Relaxed structures: Si0.5Ge0.5/Si on Si0.25Ge0.75(001)

Each layer is strained to the substrate's lattice, and an alloy is one quasirandom cell.

A superlattice of the two layers (Ge22Si74), relaxed in r2SCAN:
96
Lattice="7.9139 0 0 0 7.9139 0 0 0 32.3796" pbc="T T T"
Ge 0 0 0.71
Ge 3.957 0 0.692
Si 0 3.957 0.694
Si 3.957 3.957 0.678
Si 5.928 3.934 2.013
Si 1.986 3.98 2.013
Si 5.927 0.022 2.074
Si 1.987 7.892 2.074
Ge 2.004 1.995 3.395
Si 5.91 1.995 3.385
Si 2.004 5.919 3.385
Ge 5.91 5.919 3.395
Si 3.987 2.01 4.762
Ge 7.881 2.01 4.776
Ge 0.033 5.904 4.776
Si 3.927 5.904 4.762
Ge 3.957 0 6.108
Si 3.957 3.957 6.108
Ge 0 0 6.175
Si 0 3.957 6.17
Ge 1.995 3.925 7.512
Ge 5.919 3.989 7.512
Ge 1.998 0.031 7.574
Ge 5.916 7.882 7.574
Si 2.011 1.998 8.946
Ge 5.905 1.997 8.945
Ge 2.009 5.917 8.945
Si 5.903 5.916 8.946
Ge 0.032 2.012 10.318
Si 3.928 2.012 10.316
Si 3.985 5.902 10.316
Ge 7.882 5.902 10.318
Ge 0 0 11.722
Ge 3.957 0 11.661
Si 0 3.957 11.728
Si 3.957 3.957 11.672
Si 5.919 3.926 13.025
Si 1.994 3.988 13.025
Si 5.917 0.03 13.061
Si 1.997 7.884 13.061
Ge 2.011 1.986 14.384
Si 5.902 1.985 14.395
Si 2.012 5.928 14.395
Ge 5.903 5.928 14.384
Si 3.979 1.983 15.775
Ge 7.889 1.983 15.767
Ge 0.025 5.931 15.767
Si 3.935 5.93 15.775
Si 0 0 17.134
Si 3.957 0 17.098
Si 0 3.957 17.143
Si 3.957 3.957 17.107
Si 1.985 0.005 18.442
Si 1.985 3.952 18.448
Si 5.929 3.962 18.448
Si 5.929 7.909 18.442
Si 1.983 1.977 19.778
Si 5.931 1.977 19.769
Si 1.983 5.936 19.769
Si 5.931 5.937 19.778
Si 3.959 1.978 21.105
Si 7.912 1.978 21.097
Si 0.002 5.936 21.097
Si 3.955 5.936 21.105
Si 0 0 22.426
Si 3.957 0 22.432
Si 0 3.957 22.426
Si 3.957 3.957 22.431
Si 1.978 0.001 23.756
Si 5.936 0 23.756
Si 1.978 3.956 23.757
Si 5.936 3.957 23.757
Si 1.978 1.977 25.084
Si 5.936 1.977 25.084
Si 1.978 5.937 25.084
Si 5.936 5.937 25.084
Si 0 1.976 26.411
Si 3.957 1.977 26.412
Si 0 5.938 26.411
Si 3.957 5.937 26.412
Si 0 0 27.743
Si 3.957 0 27.746
Si 0 3.957 27.733
Si 3.957 3.957 27.736
Si 5.937 0.002 29.075
Si 1.976 3.959 29.06
Si 5.938 3.955 29.06
Si 1.977 7.912 29.075
Si 1.976 1.986 30.391
Si 5.938 1.986 30.399
Si 1.976 5.928 30.399
Si 5.938 5.928 30.391
Si 0.005 2.002 31.725
Si 3.952 2.002 31.713
Si 3.962 5.912 31.713
Si 7.909 5.912 31.725
